Relaxed structures: Fm-3m LuN(100) on Fd-3m Ge(111)

6 cells of LuN(100) on 5 of Ge(111), with [01-1] along [1-21]; the film is strained by +3.9% and +0.0% in the plane and −0.5% along its normal. The learned potential PET-MAD placed the film on the substrate, for up to three pairs of terminations. DFT then relaxed up to 6 Å on each side of the interface, with the rest of the substrate held and the rest of the film rigid, and the same atoms of each slab alone.

The interface (70 Ge, 5 H, 60 Lu and 60 N atoms), relaxed in r2SCAN+rVV10:
195
Lattice="0 6.9296 0 -10.002 -3.4648 0 0 0 60.48" pbc="T T F"
H -7.991 -2.309 7.617
H -9.992 1.156 7.617
H -5.991 1.156 7.617
H -1.99 1.156 7.617
H -3.99 4.621 7.617
Ge -7.993 -2.308 9.158
Ge -9.993 1.157 9.158
Ge -5.992 1.157 9.158
Ge -1.992 1.157 9.158
Ge -3.992 4.622 9.158
Ge -9.994 -1.153 9.938
Ge -5.993 -1.153 9.938
Ge -7.994 2.312 9.938
Ge -3.993 2.312 9.938
Ge -1.992 5.776 9.938
Ge -9.995 -1.154 12.383
Ge -5.994 -1.154 12.383
Ge -7.994 2.31 12.383
Ge -3.993 2.311 12.383
Ge -1.993 5.775 12.383
Ge -7.995 0 13.205
Ge -3.994 0 13.205
Ge -9.995 3.465 13.205
Ge -5.994 3.465 13.205
Ge -1.993 3.465 13.205
Ge -8.002 0 15.654
Ge -4.001 0 15.654
Ge 0 0 15.654
Ge -6.001 3.465 15.654
Ge -2 3.465 15.654
Ge -8.002 -2.31 16.47
Ge -6.001 1.155 16.47
Ge -2 1.155 16.47
Ge -4.001 4.62 16.47
Ge 0 4.62 16.47
Ge -8.002 -2.31 18.92
Ge -6.001 1.155 18.92
Ge -2 1.155 18.92
Ge -4.001 4.62 18.92
Ge 0 4.62 18.92
Ge -6.001 -1.155 19.737
Ge -8.002 2.31 19.737
Ge -4.001 2.31 19.737
Ge 0 2.31 19.737
Ge -2 5.775 19.737
Ge -6.001 -1.155 22.187
Ge -8.002 2.31 22.187
Ge -4.001 2.31 22.187
Ge 0 2.31 22.187
Ge -2 5.775 22.187
Ge -8.002 0 23.004
Ge -4.001 0 23.004
Ge 0 0 23.004
Ge -6.001 3.465 23.004
Ge -2 3.465 23.004
Ge -8.054 0.029 25.436
Ge -3.952 0.028 25.436
Ge -9.99 3.46 25.479
Ge -6.002 3.466 25.46
Ge -2.015 3.46 25.479
Ge -6.001 1.107 26.148
Ge -7.988 -2.262 26.248
Ge -4.013 4.667 26.249
Ge -1.943 1.163 26.349
Ge -0.057 4.627 26.35
Ge -6.005 1.276 28.53
Ge -7.934 -2.222 28.697
Ge -4.077 4.707 28.697
Ge -1.955 1.346 28.834
Ge -0.051 4.811 28.835
Ge -7.942 2.399 29.466
Ge -4.061 2.398 29.464
Ge -9.784 -0.986 29.73
Ge -6.003 -0.972 29.694
Ge -2.221 5.942 29.731
N -9.388 -0.936 31.693
N -6.008 -0.917 31.67
N -2.626 5.995 31.694
Lu -7.693 4.141 31.837
Lu -4.315 4.142 31.838
Lu -7.672 0.93 31.868
Lu -4.343 0.929 31.867
Lu -1.01 0.8 31.959
N -6.005 2.544 32.04
N -9.427 2.58 32.042
N -2.584 2.586 32.042
Lu -0.999 4.265 31.959
N -7.673 -2.614 34.137
N -7.68 0.776 34.134
N -4.33 0.776 34.135
N -4.338 4.316 34.136
Lu -9.32 -0.928 34.226
Lu -6.005 -0.932 34.179
Lu -2.691 -0.929 34.225
N -1.009 0.816 34.179
Lu -9.344 2.541 34.223
Lu -2.667 2.539 34.223
Lu -6.005 2.554 34.22
N -1 4.281 34.181
Lu -7.672 -2.653 36.516
N -9.339 -0.921 36.516
N -6.005 -0.921 36.516
N -2.671 -0.921 36.516
Lu -7.672 0.812 36.516
Lu -4.338 0.812 36.516
Lu -1.004 0.812 36.516
N -9.339 2.544 36.516
N -6.005 2.544 36.516
N -2.671 2.544 36.516
Lu -4.338 4.276 36.516
Lu -1.004 4.277 36.516
N -7.672 -2.653 38.863
Lu -9.339 -0.921 38.863
Lu -6.005 -0.921 38.863
Lu -2.671 -0.921 38.863
N -7.672 0.812 38.863
N -4.338 0.812 38.863
N -1.004 0.812 38.863
Lu -9.339 2.544 38.863
Lu -6.005 2.544 38.863
Lu -2.671 2.544 38.863
N -4.338 4.276 38.863
N -1.004 4.277 38.863
Lu -7.672 -2.653 41.21
N -9.339 -0.921 41.21
N -6.005 -0.921 41.21
N -2.671 -0.921 41.21
Lu -7.672 0.812 41.21
Lu -4.338 0.812 41.21
Lu -1.004 0.812 41.21
N -9.339 2.544 41.21
N -6.005 2.544 41.21
N -2.671 2.544 41.21
Lu -4.338 4.276 41.21
Lu -1.004 4.277 41.21
N -7.672 -2.653 43.557
Lu -9.339 -0.921 43.557
Lu -6.005 -0.921 43.557
Lu -2.671 -0.921 43.557
N -7.672 0.812 43.557
N -4.338 0.812 43.557
N -1.004 0.812 43.557
Lu -9.339 2.544 43.557
Lu -6.005 2.544 43.557
Lu -2.671 2.544 43.557
N -4.338 4.276 43.557
N -1.004 4.277 43.557
Lu -7.672 -2.653 45.904
N -9.339 -0.921 45.904
N -6.005 -0.921 45.904
N -2.671 -0.921 45.904
Lu -7.672 0.812 45.904
Lu -4.338 0.812 45.904
Lu -1.004 0.812 45.904
N -9.339 2.544 45.904
N -6.005 2.544 45.904
N -2.671 2.544 45.904
Lu -4.338 4.276 45.904
Lu -1.004 4.277 45.904
N -7.672 -2.653 48.251
Lu -9.339 -0.921 48.251
Lu -6.005 -0.921 48.251
Lu -2.671 -0.921 48.251
N -7.672 0.812 48.251
N -4.338 0.812 48.251
N -1.004 0.812 48.251
Lu -9.339 2.544 48.251
Lu -6.005 2.544 48.251
Lu -2.671 2.544 48.251
N -4.338 4.276 48.251
N -1.004 4.277 48.251
Lu -7.672 -2.656 50.578
N -9.339 -0.917 50.599
N -6.005 -0.917 50.599
N -2.671 -0.917 50.599
Lu -7.672 0.809 50.578
Lu -4.338 0.809 50.578
Lu -1.004 0.809 50.578
N -9.339 2.548 50.599
N -6.005 2.548 50.599
N -2.671 2.548 50.599
Lu -4.338 4.274 50.578
Lu -1.004 4.274 50.578
N -7.673 -2.653 52.864
Lu -9.338 -0.921 52.859
Lu -6.004 -0.921 52.859
Lu -2.67 -0.921 52.859
N -7.673 0.812 52.864
N -4.339 0.812 52.864
N -1.005 0.812 52.864
Lu -9.338 2.544 52.859
Lu -6.004 2.544 52.859
Lu -2.67 2.544 52.859
N -4.339 4.277 52.864
N -1.005 4.277 52.864

The strained slab of Fm-3m LuN(100) alone (60 Lu and 60 N atoms), relaxed in r2SCAN+rVV10:
120
Lattice="0 6.9296 0 -10.002 -3.4648 0 0 0 34.56" pbc="T T F"
Lu -7.67 -2.631 6.806
N -9.338 -0.898 6.827
N -6.004 -0.898 6.827
N -2.67 -0.898 6.827
Lu -7.67 0.834 6.806
Lu -4.336 0.834 6.806
Lu -1.002 0.834 6.806
N -9.338 2.567 6.827
N -6.004 2.567 6.827
N -2.67 2.567 6.827
Lu -4.336 4.298 6.806
Lu -1.002 4.298 6.806
N -7.671 -2.63 9.069
Lu -9.338 -0.9 9.077
Lu -6.004 -0.9 9.077
Lu -2.67 -0.9 9.077
N -7.671 0.835 9.069
N -4.337 0.835 9.069
N -1.003 0.835 9.069
Lu -9.338 2.565 9.077
Lu -6.004 2.565 9.077
Lu -2.67 2.565 9.077
N -4.337 4.3 9.069
N -1.003 4.3 9.069
Lu -7.671 -2.631 11.412
N -9.338 -0.899 11.412
N -6.004 -0.899 11.412
N -2.67 -0.899 11.412
Lu -7.671 0.834 11.412
Lu -4.337 0.834 11.412
Lu -1.003 0.834 11.412
N -9.338 2.566 11.412
N -6.004 2.566 11.412
N -2.67 2.566 11.412
Lu -4.337 4.299 11.412
Lu -1.003 4.299 11.412
N -7.671 -2.631 13.759
Lu -9.338 -0.899 13.759
Lu -6.004 -0.899 13.759
Lu -2.67 -0.899 13.759
N -7.671 0.834 13.759
N -4.337 0.834 13.759
N -1.003 0.834 13.759
Lu -9.338 2.566 13.759
Lu -6.004 2.566 13.759
Lu -2.67 2.566 13.759
N -4.337 4.299 13.759
N -1.003 4.299 13.759
Lu -7.671 -2.631 16.106
N -9.338 -0.899 16.106
N -6.004 -0.899 16.106
N -2.67 -0.899 16.106
Lu -7.671 0.834 16.106
Lu -4.337 0.834 16.106
Lu -1.003 0.834 16.106
N -9.338 2.566 16.106
N -6.004 2.566 16.106
N -2.67 2.566 16.106
Lu -4.337 4.299 16.106
Lu -1.003 4.299 16.106
N -7.671 -2.631 18.453
Lu -9.338 -0.899 18.453
Lu -6.004 -0.899 18.453
Lu -2.67 -0.899 18.453
N -7.671 0.834 18.453
N -4.337 0.834 18.453
N -1.003 0.834 18.453
Lu -9.338 2.566 18.453
Lu -6.004 2.566 18.453
Lu -2.67 2.566 18.453
N -4.337 4.299 18.453
N -1.003 4.299 18.453
Lu -7.671 -2.631 20.8
N -9.338 -0.899 20.8
N -6.004 -0.899 20.8
N -2.67 -0.899 20.8
Lu -7.671 0.834 20.8
Lu -4.337 0.834 20.8
Lu -1.003 0.834 20.8
N -9.338 2.566 20.8
N -6.004 2.566 20.8
N -2.67 2.566 20.8
Lu -4.337 4.299 20.8
Lu -1.003 4.299 20.8
N -7.671 -2.631 23.147
Lu -9.338 -0.899 23.147
Lu -6.004 -0.899 23.147
Lu -2.67 -0.899 23.147
N -7.671 0.834 23.147
N -4.337 0.834 23.147
N -1.003 0.834 23.147
Lu -9.338 2.566 23.147
Lu -6.004 2.566 23.147
Lu -2.67 2.566 23.147
N -4.337 4.299 23.147
N -1.003 4.299 23.147
Lu -7.67 -2.634 25.475
N -9.338 -0.895 25.496
N -6.003 -0.895 25.496
N -2.67 -0.895 25.496
Lu -7.67 0.831 25.475
Lu -4.337 0.831 25.475
Lu -1.002 0.831 25.475
N -9.338 2.57 25.496
N -6.003 2.57 25.496
N -2.67 2.57 25.496
Lu -4.337 4.296 25.475
Lu -1.002 4.296 25.475
N -7.671 -2.631 27.761
Lu -9.336 -0.899 27.755
Lu -6.002 -0.899 27.755
Lu -2.668 -0.899 27.755
N -7.671 0.834 27.761
N -4.337 0.834 27.761
N -1.003 0.834 27.761
Lu -9.336 2.566 27.755
Lu -6.002 2.566 27.755
Lu -2.668 2.566 27.755
N -4.337 4.299 27.761
N -1.003 4.299 27.761
